Relaxed point defects in In4GeTe4 (I-4)

Each is one defect in a periodic cell, named by the atoms that it adds and removes. Nearby atoms may have rearranged, and its site needn't be the most stable one. Unless it was free, the lattice is the bulk crystal's, which may come from another functional.

One Te vacancy (Ge8In32Te31), relaxed in r2SCAN+rVV10:
71
Lattice="-9.9004 9.9004 0 -19.8008 0 0 9.9004 0 12.5417" pbc="T T T"
In -15.768 8.034 0.042
In -13.962 1.872 0.117
In -3.933 1.869 0.085
In -21.732 5.89 0.076
In -25.756 8.082 0.096
Te -9.012 1.783 1.442
Te -10.761 8.133 1.443
Te -20.842 8.16 1.503
Ge -14.818 9.889 1.595
Ge -15.204 0.168 1.665
Te -13.071 4.082 1.695
Te -6.716 5.835 1.69
Te -16.694 5.856 1.691
Te -2.679 3.768 1.801
In -17.345 1.227 2.949
In -6.838 0.931 3.077
In -0.23 2.646 3.09
In -12.931 8.932 3.117
In -23.115 9.049 3.095
In -10.874 3.052 3.185
In -18.958 6.833 3.212
In -8.934 6.824 3.19
Te -4.104 6.721 4.536
Te -15.826 3.146 4.565
Te -5.821 3.141 4.555
Ge -19.797 4.813 4.63
Te -13.962 6.708 4.563
Ge -9.906 4.938 4.69
Te -11.76 0.888 4.813
Te -18.016 8.991 4.827
Te -8.139 8.995 4.816
Te -1.715 0.833 4.85
In -1.903 5.799 6.117
In -8 3.997 6.185
In -11.786 5.891 6.218
In -13.976 1.892 6.292
In -3.94 1.874 6.275
In -17.896 4.101 6.265
In -15.791 8.004 6.309
In -5.915 8.034 6.281
Te -20.705 8.029 7.631
Te -9.021 1.783 7.664
Te 0.918 1.834 7.74
Te -10.819 8.107 7.735
Ge -14.814 9.894 7.804
Ge -4.963 9.893 7.834
Te -6.747 5.851 7.938
Te -3.169 4.041 7.952
Te -13.093 4.054 7.951
Te -16.602 5.885 8.033
In -6.846 0.917 9.287
In -3.047 8.916 9.297
In 3.072 0.944 9.381
In -10.888 3.012 9.403
In -8.947 6.836 9.437
In -12.992 8.917 9.397
In -0.968 3.056 9.475
In -18.875 6.841 9.45
Te -5.818 3.139 10.781
Te -4.039 6.732 10.842
Te 4.098 3.139 10.895
Ge -10.065 4.971 10.921
Ge 0.009 4.944 10.977
Te -13.991 6.741 10.952
Te -11.672 0.851 11.066
Te -1.851 0.897 11.138
Te -18.044 9.042 11.078
Te -8.118 8.985 11.12
In -7.923 4.315 12.189
In 1.899 3.997 12.497
In -1.863 5.912 12.497
